Relaxed surfaces of MgIn2Se4 (R-3m)

Miller indices refer to the conventional cell with roughly a = 4.0 Å, c = 40.3 Å. A slab's termination, or an adsorbate's site, needn't be the most stable one. Unless it was free, the lattice is the bulk crystal's, which may come from another functional.

A (0001) slab (2 In, 1 Mg and 4 Se atoms), relaxed in RPBE:
7
Lattice="4.0668 0 0 -2.0334 3.5219 0 0 0 24.5727" pbc="T T F"
Se 0 0 7.057
In 2.033 1.174 8.347
Se 2.033 1.174 10.893
Mg 0 0 12.286
Se 0 2.348 13.679
In 0 2.348 16.226
Se 0 0 17.516

A (0001) slab with H added as an adsorbate (1 H, 6 In, 3 Mg and 12 Se atoms, net moment 0.8 μB), relaxed in RPBE with the first 15 atoms held:
22
Lattice="0 7.0439 0 -6.1002 3.5219 0 0 0 24.5727" pbc="T T F"
Se 0 0 5.807
Se -2.033 3.522 5.807
Se -4.067 7.044 5.807
In -2.033 1.174 7.097
In -4.067 4.696 7.097
In 0 4.696 7.097
Se -2.033 1.174 9.643
Se -4.067 4.696 9.643
Se 0 4.696 9.643
Mg 0 0 11.036
Mg -2.033 3.522 11.036
Mg -4.067 7.044 11.036
Se -4.067 2.348 12.429
Se 0 2.348 12.429
Se -2.033 5.87 12.429
In -3.854 2.467 14.987
In -5.846 5.969 14.968
In -1.817 6.035 14.968
Se -5.932 3.67 16.289
Se -3.851 7.109 16.289
Se -1.549 3.797 16.544
H -0.449 4.433 17.39

A (0001) slab with H added as an adsorbate (1 H, 6 In, 3 Mg and 12 Se atoms, net moment 0.8 μB), relaxed in RPBE with the first 15 atoms held:
22
Lattice="0 7.0439 0 -6.1002 3.5219 0 0 0 24.5727" pbc="T T F"
Se 0 0 5.807
Se -2.033 3.522 5.807
Se -4.067 7.044 5.807
In -2.033 1.174 7.097
In -4.067 4.696 7.097
In 0 4.696 7.097
Se -2.033 1.174 9.643
Se -4.067 4.696 9.643
Se 0 4.696 9.643
Mg 0 0 11.036
Mg -2.033 3.522 11.036
Mg -4.067 7.044 11.036
Se -4.067 2.348 12.429
Se 0 2.348 12.429
Se -2.033 5.87 12.429
In -3.41 5.075 14.468
In -0.531 2.247 14.963
In -4.416 8.982 14.962
Se -0.643 6.671 15.776
Se -2.529 3.182 16.37
Se -4.612 6.785 16.369
H -0.159 6.95 17.156

A (0001) slab with H added as an adsorbate (1 H, 6 In, 3 Mg and 12 Se atoms, net moment 0.6 μB), relaxed in RPBE with the first 15 atoms held:
22
Lattice="0 7.0439 0 -6.1002 3.5219 0 0 0 24.5727" pbc="T T F"
Se 0 0 5.807
Se -2.033 3.522 5.807
Se -4.067 7.044 5.807
In -2.033 1.174 7.097
In -4.067 4.696 7.097
In 0 4.696 7.097
Se -2.033 1.174 9.643
Se -4.067 4.696 9.643
Se 0 4.696 9.643
Mg 0 0 11.036
Mg -2.033 3.522 11.036
Mg -4.067 7.044 11.036
Se -4.067 2.348 12.429
Se 0 2.348 12.429
Se -2.033 5.87 12.429
H -2.023 1.177 14.53
In -0.214 2.231 15.025
In -2.045 6.077 15.027
In -3.914 9.296 15.029
Se -2.054 3.678 16.316
Se -4.219 6.967 16.298
Se -5.984 10.485 16.33

A (0001) slab with OH added as an adsorbate (1 H, 6 In, 3 Mg, 1 O and 12 Se atoms, net moment 1 μB), relaxed in RPBE with the first 15 atoms held:
23
Lattice="0 7.0439 0 -6.1002 3.5219 0 0 0 24.5727" pbc="T T F"
Se 0 0 5.807
Se -2.033 3.522 5.807
Se -4.067 7.044 5.807
In -2.033 1.174 7.097
In -4.067 4.696 7.097
In 0 4.696 7.097
Se -2.033 1.174 9.643
Se -4.067 4.696 9.643
Se 0 4.696 9.643
Mg 0 0 11.036
Mg -2.033 3.522 11.036
Mg -4.067 7.044 11.036
Se -4.067 2.348 12.429
Se 0 2.348 12.429
Se -2.033 5.87 12.429
In -0.008 2.343 14.989
In -2.044 5.865 14.989
Se -1.814 3.646 16.425
Se -4.075 6.772 16.429
Se -0.261 7.183 16.443
In -4.102 9.4 16.892
O -4.259 9.482 18.922
H -3.509 9.057 19.371

A (0001) slab with OH added as an adsorbate (1 H, 6 In, 3 Mg, 1 O and 12 Se atoms, net moment 1 μB), relaxed in RPBE with the first 15 atoms held:
23
Lattice="0 7.0439 0 -6.1002 3.5219 0 0 0 24.5727" pbc="T T F"
Se 0 0 5.807
Se -2.033 3.522 5.807
Se -4.067 7.044 5.807
In -2.033 1.174 7.097
In -4.067 4.696 7.097
In 0 4.696 7.097
Se -2.033 1.174 9.643
Se -4.067 4.696 9.643
Se 0 4.696 9.643
Mg 0 0 11.036
Mg -2.033 3.522 11.036
Mg -4.067 7.044 11.036
Se -4.067 2.348 12.429
Se 0 2.348 12.429
Se -2.033 5.87 12.429
In -4.017 2.343 14.979
In -6.083 5.93 14.983
In -2.038 5.868 14.983
Se -2.013 3.529 16.288
Se -6.042 3.563 16.298
Se -4.048 7.065 16.282
O -5.132 4.351 18.082
H -5.412 3.688 18.744

A (0001) slab with OH added as an adsorbate (1 H, 6 In, 3 Mg, 1 O and 12 Se atoms), relaxed in RPBE with the first 15 atoms held:
23
Lattice="0 7.0439 0 -6.1002 3.5219 0 0 0 24.5727" pbc="T T F"
Se 0 0 5.807
Se -2.033 3.522 5.807
Se -4.067 7.044 5.807
In -2.033 1.174 7.097
In -4.067 4.696 7.097
In 0 4.696 7.097
Se -2.033 1.174 9.643
Se -4.067 4.696 9.643
Se 0 4.696 9.643
Mg 0 0 11.036
Mg -2.033 3.522 11.036
Mg -4.067 7.044 11.036
Se -4.067 2.348 12.429
Se 0 2.348 12.429
Se -2.033 5.87 12.429
H -2.025 1.178 13.485
O -2.029 1.176 14.461
In -0.146 2.264 15.145
In -2.036 6.031 15.139
In -3.928 9.309 15.139
Se -2.037 3.686 16.429
Se -4.208 6.962 16.426
Se -5.959 10.481 16.429

A (0001) slab (6 In, 3 Mg and 12 Se atoms), relaxed in RPBE with the first 15 atoms held:
21
Lattice="0 7.0439 0 -6.1002 3.5219 0 0 0 24.5727" pbc="T T F"
Se 0 0 5.807
Se -2.033 3.522 5.807
Se -4.067 7.044 5.807
In -2.033 1.174 7.097
In -4.067 4.696 7.097
In 0 4.696 7.097
Se -2.033 1.174 9.643
Se -4.067 4.696 9.643
Se 0 4.696 9.643
Mg 0 0 11.036
Mg -2.033 3.522 11.036
Mg -4.067 7.044 11.036
Se -4.067 2.348 12.429
Se 0 2.348 12.429
Se -2.033 5.87 12.429
In -4.066 2.352 14.975
In -6.098 5.873 14.975
In -2.031 5.874 14.975
Se -6.099 3.526 16.265
Se -2.032 3.527 16.263
Se -4.067 7.048 16.263
